Relaxed structures: amorphous Hf79Al12Zr9 oxynitride with 21% N

A learned potential made each cell by melting and quenching, and DFT then relaxed it at 0 K.

A cell of the glass, with its volume free (Al5Hf28N13O50Zr3), relaxed in r2SCAN+rVV10:
99
Lattice="10.6098 0 0 0 10.6098 0 0 0 10.6098" pbc="T T T"
Hf 0.605 0.189 0.06
Hf 8.61 2.621 0.129
O 1.919 1.63 0.527
N 4.654 4.317 0.547
O 2.016 7.016 0.483
O 7.554 9.854 0.557
O 7.391 7.091 0.677
O 4.444 6.888 0.768
O 1.832 9.416 0.813
O 4.94 9.512 0.879
O 9.663 4.269 1.148
O 4.888 1.54 1.164
O 10.07 1.533 1.32
Hf 3.064 5.429 1.344
O 9.985 9.607 1.455
O 7.493 1.872 1.591
Hf 0.925 3.183 1.552
Hf 5.984 3.318 1.753
Hf 0.574 7.905 1.773
Hf 8.614 0.317 2.381
O 1.008 5.676 2.414
Zr 7.473 8.213 2.365
O 2.685 3.405 2.486
Hf 4.684 10.416 2.705
O 7.467 4.398 2.833
O 9.302 7.021 2.782
O 6.691 10.099 2.86
Hf 9.429 4.915 3.208
O 3.596 6.009 3.203
O 2.745 0.325 3.419
O 6.434 7.07 3.41
O 0.159 3.387 3.467
O 5.213 3.352 3.561
N 1.107 8.21 3.775
O 8.737 9.286 3.832
O 4.089 8.84 3.882
O 9 1.184 4.146
O 5.052 1.04 4.227
Zr 3.213 2.254 4.272
Hf 1.885 5.741 4.313
Hf 4.811 6.957 4.484
Al 2.419 9.406 4.466
Hf 9.849 7.837 4.748
Hf 6.721 3.907 4.811
O 10.549 5.88 4.918
O 8.798 4.086 4.983
O 2.715 4.164 5.199
Zr 10.395 2.449 5.333
O 1.57 1.599 5.36
Al 8.7 10.552 5.404
O 3.001 6.907 5.524
N 5.517 5.291 5.569
Al 5.633 1.087 5.859
O 8.325 6.828 5.926
O 7.044 10.362 5.923
O 9.878 9.368 6.062
O 4.06 2.16 6.229
O 6.604 2.488 6.314
N 2.347 9.479 6.414
O 5.434 7.874 6.462
O 9.367 1.125 6.701
N 0.273 3.728 6.787
Hf 9.677 5.368 6.873
O 4.872 10.564 6.987
Hf 3.67 4.192 7.087
Hf 6.688 6.21 7.081
Al 6.13 9.392 7.067
O 7.864 4.517 7.314
Hf 3.322 7.577 7.387
O 0.115 7.213 7.479
Hf 3.106 0.708 7.613
Hf 0.644 9.226 7.554
N 2.522 5.688 7.957
N 5.334 4.859 8.267
Al 9.118 0.922 8.402
N 2.783 2.73 8.383
Hf 6.652 3.187 8.355
O 1.357 0.217 8.668
Hf 0.86 3.397 8.672
O 6.74 9.513 8.707
N 7.566 6.776 8.891
O 2.025 8.247 8.855
N 10.145 5.034 8.975
O 4.618 7.55 8.975
O 9.658 9.91 9.035
O 5.145 2.047 9.21
N 7.646 1.521 9.264
Hf 1.127 6.357 9.301
O 10.216 1.973 9.422
O 3.933 10.374 9.352
Hf 8.22 8.559 9.789
Hf 5.847 0.3 10.104
Hf 5.685 5.931 10.05
N 7.26 4.157 10.326
Hf 8.76 5.666 10.3
Hf 3.524 2.713 10.367
O 10.011 7.372 10.501
Hf 3.51 8.52 10.464
N 1.81 4.273 10.554

A cell of the glass, with its volume free (Al4Hf30N14O51Zr3), relaxed in r2SCAN+rVV10:
102
Lattice="10.6954 0 0 0 10.6954 0 0 0 10.6954" pbc="T T T"
O 5.107 5.978 0.044
Zr 0.686 6.292 0.248
O 3.993 8.288 0.306
Hf 10.537 0.691 0.469
Hf 9.373 3.721 0.7
O 2.514 5.552 0.742
O 9.278 6.89 0.712
Hf 5.811 4.411 1.199
O 8.969 10.268 1.215
O 1.405 10.074 1.311
O 0.356 4.584 1.546
Hf 5.483 7.879 1.638
Hf 2.148 3.444 1.711
Hf 7.192 0.831 1.821
N 0.69 1.939 1.822
Hf 9.944 8.525 1.816
O 8.634 2.342 2.102
O 0.555 7.059 2.241
O 6.299 9.726 2.194
O 6.003 2.461 2.261
O 6.424 6.055 2.288
O 4.143 4.368 2.536
O 3.206 1.89 2.595
O 8.91 4.877 2.646
O 8.2 7.967 2.864
Hf 1.664 0.502 2.963
N 4.258 7.484 3.245
Hf 0.171 5.414 3.496
Al 8.734 3.332 3.568
N 0.097 9.65 3.609
O 1.872 4.277 3.729
O 7.946 0.377 3.791
Hf 4.614 2.742 3.822
Hf 7.732 6.111 3.795
Al 7.571 9.314 3.794
Hf 3.447 5.77 4.074
O 3.119 10.371 4.193
O 7.373 4.021 4.491
O 1.559 6.674 4.48
O 9.601 6.573 4.641
O 0.862 1.248 4.785
N 10.076 3.592 4.772
Hf 4.158 8.761 4.833
O 6.118 9.292 4.753
Hf 9.696 0.18 5.027
Hf 0.266 8.16 5.056
O 5.684 1.678 5.25
O 3.057 2.266 5.251
N 4.529 4.393 5.282
N 8.745 9.049 5.388
Hf 1.237 3.256 5.55
O 6.908 6.582 5.611
O 3.922 6.916 5.824
O 2.181 8.735 5.903
Hf 2.164 0.13 6.039
Hf 6.582 0.019 6.148
O 8.456 1.339 6.322
Zr 8.032 3.586 6.46
O 1.477 5.144 6.509
O 4.658 9.905 6.583
Hf 4.495 2.68 6.767
Hf 5.409 5.747 6.83
N 0.136 10.448 6.809
Hf 8.3 7.576 6.863
O 0.036 7.562 7.061
O 8.986 5.282 7.153
Hf 2.369 7.027 7.272
N 3.202 1.072 7.445
N 6.199 3.876 7.472
O 7.325 9.364 7.524
N 0.588 2.813 7.616
O 5.835 1.174 7.95
Hf 0.096 4.814 7.962
Hf 9.866 1.327 8.109
O 3.352 3.642 8.123
O 6.743 6.693 8.215
O 8.391 2.753 8.305
N 4.085 6.488 8.348
Al 4.464 10.665 8.261
O 2.124 8.672 8.536
Hf 0.013 9.098 8.536
O 8.994 7.835 8.827
Hf 2.21 1.909 8.98
O 1.553 5.929 8.977
O 5.264 9.299 9.045
O 9.165 10.416 9.196
Hf 6.629 2.749 9.296
N 0.909 0.344 9.416
Al 5.192 7.521 9.509
Hf 7.251 9.655 9.544
Hf 3.506 4.968 9.731
O 10.009 5.057 9.849
O 3.584 0.459 9.87
Hf 7.985 6.398 9.968
O 9.815 2.244 10.158
O 4.963 3.453 10.295
O 2.286 3.277 10.434
Zr 2.518 9.532 10.378
O 6.922 0.903 10.469
O 0.484 8.361 10.514
N 6.809 7.957 10.606
N 7.516 4.276 10.657

A cell of the glass, with its volume free (Al4Hf29N14O51Zr4), relaxed in r2SCAN+rVV10:
102
Lattice="10.8776 0 0 0 10.8776 0 0 0 10.8776" pbc="T T T"
O 5.024 0.109 0.022
Hf 7.289 6.955 0.007
N 2.863 8.041 0.173
Hf 7.59 3.705 0.369
N 1.675 1.767 0.631
O 10.461 9.534 0.617
O 0.517 4.556 0.847
N 6.579 5.287 0.914
N 9.169 7.112 0.868
Hf 3.279 0.427 1.119
O 6.502 2.196 1.077
Hf 0.054 0.526 1.15
O 3.562 5.281 1.196
Al 7.62 0.684 1.309
Hf 2.298 3.597 1.307
O 6.031 7.812 1.47
O 7.708 9.786 1.477
O 9.174 1.587 1.675
O 8.988 4.282 1.72
O 1.026 7.277 1.779
O 3.889 2.182 1.976
N 4.261 9.646 1.973
Zr 10.331 5.871 2.101
O 1.723 10.369 2.151
Hf 9.306 8.807 2.264
Hf 5.383 5.95 2.428
Hf 2.722 8.337 2.385
O 6.573 0.505 2.863
Hf 6.249 9.374 2.982
O 10.247 10.497 3
Hf 5.649 2.267 3.054
O 1.583 3.406 3.117
Hf 9.181 3.152 3.369
O 4.807 4.184 3.517
O 10.049 7.407 3.515
O 4.203 7.459 3.523
N 6.824 6.063 3.856
N 7.307 3.061 4.141
N 9.98 4.935 4.128
N 7.973 8.782 4.135
O 2.2 8.94 4.323
Hf 0.915 10.462 4.251
Hf 2.881 3.19 4.6
O 2.362 5.322 4.619
O 1.73 1.259 4.826
O 4.57 1.806 4.772
Hf 8.557 6.665 4.777
O 5.412 9.897 4.795
O 9.697 2.039 4.971
Al 0.644 4.981 5.123
Hf 6.162 4.571 5.161
Hf 3.957 8.628 5.347
O 7.418 0.517 5.755
Al 7.975 2.207 5.816
O 10.514 10.487 5.784
O 1.274 3.433 5.883
Hf 8.597 9.647 5.943
O 4.127 4.258 6.075
Hf 5.408 0.569 6.189
O 7.775 5.391 6.279
O 4.907 7.036 6.28
O 9.379 7.797 6.44
Zr 0.294 1.79 6.457
Hf 2.907 5.999 6.507
N 0.89 5.955 6.636
O 3.759 10.34 6.556
N 6.497 3.125 6.741
O 2.612 8.032 6.817
O 6.954 8.876 7.202
O 9.045 2.477 7.302
O 1.549 0.618 7.66
Hf 10.752 7.082 7.81
Zr 4.852 3.718 8.011
O 8.86 10.559 8.044
Hf 7.966 4.358 8.068
Hf 5.726 7.479 8.141
O 6.157 0.361 8.163
Zr 2.526 9.706 8.16
O 3.869 5.593 8.32
O 0.435 2.797 8.431
O 9.719 5.458 8.459
Al 7.309 9.955 8.612
N 4.005 2.068 8.739
O 0.731 8.798 8.724
O 4.376 8.915 8.747
O 7.181 6.18 8.87
Hf 9.254 1.407 9.081
Hf 1.964 1.756 9.39
N 6.469 3.491 9.396
N 1.07 6.354 9.637
Hf 5.76 1.505 9.74
Hf 0.218 4.472 9.693
O 6.785 8.765 9.806
O 9.128 3.444 9.855
O 10.794 0.786 10.011
O 2.299 3.941 9.989
O 2.602 10.685 10.032
O 5.061 6.91 10.119
Hf 3.161 6.048 10.244
O 7.752 0.751 10.284
Hf 0.827 8.083 10.714
Hf 4.784 8.873 10.869

A cell of the glass, with its volume free (Al5Hf28N13O50Zr3), relaxed in r2SCAN+rVV10:
99
Lattice="10.6297 0 0 0 10.6297 0 0 0 10.6297" pbc="T T T"
Hf 4.324 2.586 0.204
O 0.489 6.201 0.248
O 5.364 0.81 0.294
O 0.899 3.666 0.354
N 9.91 8.549 0.352
O 8.221 2.863 0.485
N 0.05 1.237 0.697
N 4.873 8.905 0.689
N 2.875 6.997 0.849
O 2.201 9.563 0.855
Hf 7.136 4.587 0.969
O 5.955 6.302 1.171
O 7.793 10.126 1.176
Hf 1.968 5.11 1.26
O 5.596 3.476 1.609
Hf 1.869 0.885 1.719
Zr 10.011 2.827 1.714
Hf 9.653 6.377 1.771
Hf 5.933 10.225 1.869
O 3.308 2.447 2.046
Hf 3.428 8.45 2.242
O 8.124 7.767 2.309
Hf 9.448 9.405 2.314
N 0.242 4.834 2.553
N 8.029 5.087 2.64
Al 6.61 6.873 2.824
O 0.039 7.769 2.849
O 3.46 10.449 2.831
O 0.677 10.274 3.021
O 8.963 1.566 3.222
O 0.899 2.248 3.193
O 5.402 8.226 3.19
O 5.47 1.323 3.256
Hf 4.627 3.394 3.375
O 2.931 4.631 3.359
O 5.425 5.457 3.804
O 6.897 10.047 3.837
N 2.738 7.549 3.929
Al 4.11 0.63 4.238
Hf 1.037 4.099 4.287
Hf 7.29 1.338 4.358
O 6.509 3.246 4.486
Zr 1.081 8.562 4.51
O 9.483 9.569 4.461
Hf 10.579 0.959 4.615
O 7.391 6.978 4.624
Hf 7.67 4.939 4.701
Hf 3.832 6.139 4.931
Al 5.846 8.832 4.922
O 3.561 2.117 4.995
O 9.635 4.546 5.045
O 4.461 9.938 5.284
O 2.036 5.316 5.706
Hf 8.669 8.194 5.737
N 1.395 10.457 5.691
N 0.628 2.604 5.787
O 10.527 7.348 5.751
O 8.853 1.368 5.906
N 4.893 7.47 6.115
O 6.295 1.208 6.164
O 4.638 4.428 6.543
N 6.942 9.155 6.486
O 2.037 8.14 6.553
Hf 2.32 1.693 6.741
O 7.68 4.053 6.67
Hf 9.672 3.44 6.881
Hf 3.754 9.075 6.997
Hf 6.039 2.978 7.093
Hf 1.148 6.324 7.193
O 9.421 9.573 7.155
Hf 7.811 0.218 7.328
O 8.164 6.749 7.257
Hf 0.737 9.605 7.516
Hf 6.283 7.449 7.704
O 3.763 0.354 7.799
O 10.236 5.186 7.858
O 0.974 0.791 8.132
N 2.239 3.208 8.113
O 7.29 2 8.364
Hf 3.7 4.587 8.396
O 2.635 6.309 8.531
O 0.231 7.725 8.537
O 9.785 2.619 8.747
O 4.832 8.585 8.713
O 5.075 3.115 8.932
O 5.506 5.95 8.883
O 2.277 9.154 8.941
Zr 9.179 6.689 9.061
O 8.476 0.134 9.318
O 7.596 8.085 9.358
Hf 1.066 2.237 9.586
Al 8.476 1.879 9.676
Hf 3.795 10.232 9.921
Al 8.39 9.342 10.309
N 2.761 1.306 10.415
Hf 4.669 7.026 10.436
Hf 1.257 8.048 10.422
O 3.555 4.54 10.559
O 8.567 5.648 10.627

A cell of the glass, with its volume free (Al4Hf30N14O53Zr4), relaxed in r2SCAN+rVV10:
105
Lattice="10.8706 0 0 0 10.8706 0 0 0 10.8706" pbc="T T T"
N 2.463 6.499 0.066
Hf 7.077 9.203 0.096
O 5.324 8.279 0.248
O 6.519 3.105 0.268
N 2.109 9.18 0.301
Hf 4.835 6.349 0.492
Hf 2.369 4.333 0.939
O 10.784 7.569 0.965
Hf 4.065 9.78 1.082
Hf 7.766 4.533 1.186
Hf 1.116 10.645 1.243
O 8.865 2.138 1.284
O 9.85 10.446 1.284
Hf 6.755 1.542 1.626
O 2.904 0.494 1.799
O 7.808 8.43 1.876
N 5.7 10.66 1.864
O 1.206 2.931 2.029
N 6.373 5.894 2.043
O 1.069 5.431 2.089
O 3.691 5.576 2.074
Zr 1.997 7.267 2.052
Hf 9.769 8.569 2.343
O 3.864 3.111 2.402
O 3.848 8.124 2.396
O 9.146 4.786 2.735
Hf 9.689 1.229 2.918
N 6.822 3.354 2.866
O 0.921 9.006 2.89
O 0.747 0.648 3.154
Hf 5.124 4.55 3.182
Hf 2.496 1.936 3.275
O 7.761 0.724 3.362
Hf 0.198 4.373 3.513
Hf 7.098 7.178 3.548
Al 5.562 10.416 3.641
O 9.113 7.481 3.933
O 9.717 10.105 3.976
N 9.919 2.704 4.219
O 2.133 6.89 4.17
O 3.985 9.835 4.17
Hf 8.087 3.747 4.431
O 5.258 6.45 4.4
O 5.137 1.047 4.474
N 6.673 9.14 4.51
Al 8.08 10.303 4.532
O 1.706 3.362 4.592
Hf 3.816 7.887 4.645
Hf 0.828 10.036 4.828
O 2.168 0.746 5.067
O 5.197 3.894 5.185
O 10.857 5.616 5.166
N 7.55 5.664 5.151
Al 5.569 2.172 5.723
O 2.238 8.922 5.688
O 7.313 2.443 5.833
Hf 9.241 6.601 5.876
Zr 3.808 10.748 6.04
Zr 0.626 2.333 6.071
O 10.694 8.231 6.114
O 8.251 10.663 6.241
O 3.52 6.33 6.259
Hf 1.53 6.808 6.291
Hf 5.366 5.495 6.353
O 4.009 1.964 6.522
N 0.079 0.234 6.65
N 4.694 8.675 6.642
Hf 6.594 9.313 6.813
N 9.882 3.237 6.901
O 5.774 0.337 7.034
O 8.195 8.015 7.131
Hf 8.536 1.823 7.418
Hf 9.72 9.554 7.428
O 1.329 5.188 7.552
O 9.647 5.897 7.839
N 1.58 2.319 7.937
O 4.191 4.307 7.871
O 6.668 5.246 7.918
O 2.961 10.454 7.92
Al 3.385 2.682 7.955
N 2.144 7.582 8.341
Zr 1.261 0.383 8.525
O 6.897 2.385 8.495
O 8.849 0.114 8.636
Hf 4.015 8.646 8.634
Hf 10.629 4.161 8.667
O 6.29 9.387 8.836
Hf 2.814 5.659 8.969
O 0.1 9.407 8.955
Hf 5.828 0.631 9.132
Hf 8.093 6.283 9.113
O 4.594 6.771 9.138
O 4.455 2.14 9.275
O 9.547 2.499 9.307
Hf 5.765 3.898 9.368
O 1.409 4.261 9.996
O 8.363 8.029 10.001
O 4.364 10.379 10.043
Hf 1.015 7.926 10.102
O 9.131 4.976 10.233
O 6.629 5.552 10.441
O 0.574 0.801 10.467
Hf 9.302 0.956 10.475
O 4.121 4.521 10.53
N 7.271 0.402 10.703

A cell of the glass, with its volume free (Al5Hf28N13O50Zr3), relaxed in r2SCAN+rVV10:
99
Lattice="10.7841 0 0 0 10.7841 0 0 0 10.7841" pbc="T T T"
O 9.218 3.064 0.142
O 3.686 8.165 0.165
O 10.276 8.101 0.329
O 3.749 5.246 0.392
Hf 4.787 3.47 0.491
O 5.514 1.551 0.562
O 1.933 2.51 0.572
Hf 1.462 8.685 0.583
Hf 7.525 1.76 0.713
Al 4.341 9.648 0.832
O 0.319 4.672 0.9
O 2.724 10.43 1.022
O 8.812 5.972 1.128
Hf 8.991 9.474 1.057
Zr 2.07 5.689 1.547
O 0.115 10.157 1.553
Hf 1.359 1.021 1.769
Hf 9.545 3.869 2.032
N 7.795 0.437 2.27
O 7.593 3.243 2.27
N 1.762 7.529 2.357
O 7.916 8.42 2.478
O 4.976 9.377 2.451
O 4.624 3.603 2.652
O 10.085 2.086 2.796
Al 8.52 6.709 2.789
O 6.743 5.99 2.968
Hf 6.683 9.903 3.283
N 2.261 1.57 3.429
O 1.667 4.73 3.507
O 9.338 5.179 3.491
Al 8.653 1.344 3.682
O 9.881 7.54 3.73
Hf 6.406 4.048 3.837
Zr 2.461 8.464 4.033
Hf 3.079 3.289 4.148
O 0.79 9.836 4.231
O 3.83 6.865 4.257
Hf 0.233 5.963 4.489
Al 10.003 9.116 4.536
O 8.861 10.496 4.527
Hf 5.823 6.991 4.558
O 7.591 2.563 4.729
O 6.173 0.207 4.944
O 6.904 8.562 4.879
O 4.802 3.946 5.155
Hf 1.494 0.715 5.26
O 3.214 9.952 5.301
O 6.845 5.516 5.434
N 1.515 7.365 5.518
O 0.368 2.307 5.584
O 3.207 1.858 5.806
Hf 4.656 0.209 6.237
O 2.334 4.324 6.178
N 10.185 5.338 6.178
Hf 3.156 6.203 6.235
O 9.582 8.567 6.173
O 5.004 6.998 6.424
Hf 7.72 9.843 6.377
Al 7.152 2.329 6.464
O 8.228 0.977 6.813
Hf 0.299 3.684 7.013
O 5.49 1.991 7.063
N 0.821 10.597 7.115
Hf 9.195 6.793 7.257
O 7.122 3.901 7.35
O 7.272 7.555 7.375
Hf 1.067 8.504 7.446
Hf 3.672 3.073 7.468
Hf 6.189 5.752 7.479
N 5.914 10.088 7.562
O 4.234 5.059 7.905
O 2.734 7.301 7.882
O 3.647 0.657 8.095
O 1.811 2.619 8.284
N 9.762 2.772 8.296
O 8.409 9.656 8.336
N 10.562 7.441 8.465
Hf 1.745 0.439 8.724
Hf 9.158 0.756 8.732
O 0.538 4.789 8.944
Hf 6.635 8.793 9.008
Hf 8.091 3.652 9.113
N 8.364 5.784 9.105
Hf 5.425 1.004 9.188
N 7.329 1.725 9.282
O 5.66 6.893 9.334
O 1.705 9.318 9.334
O 4.322 2.785 9.406
Hf 3.481 6.677 9.681
O 0.195 1.008 9.882
Zr 0.463 3.113 10.027
Hf 10.409 6.304 10.158
O 5.422 10.015 10.248
N 1.63 6.685 10.569
O 8.654 0.198 10.653
N 6.554 4.201 10.689
Hf 7.173 6.167 10.717
O 7.597 8.261 10.711
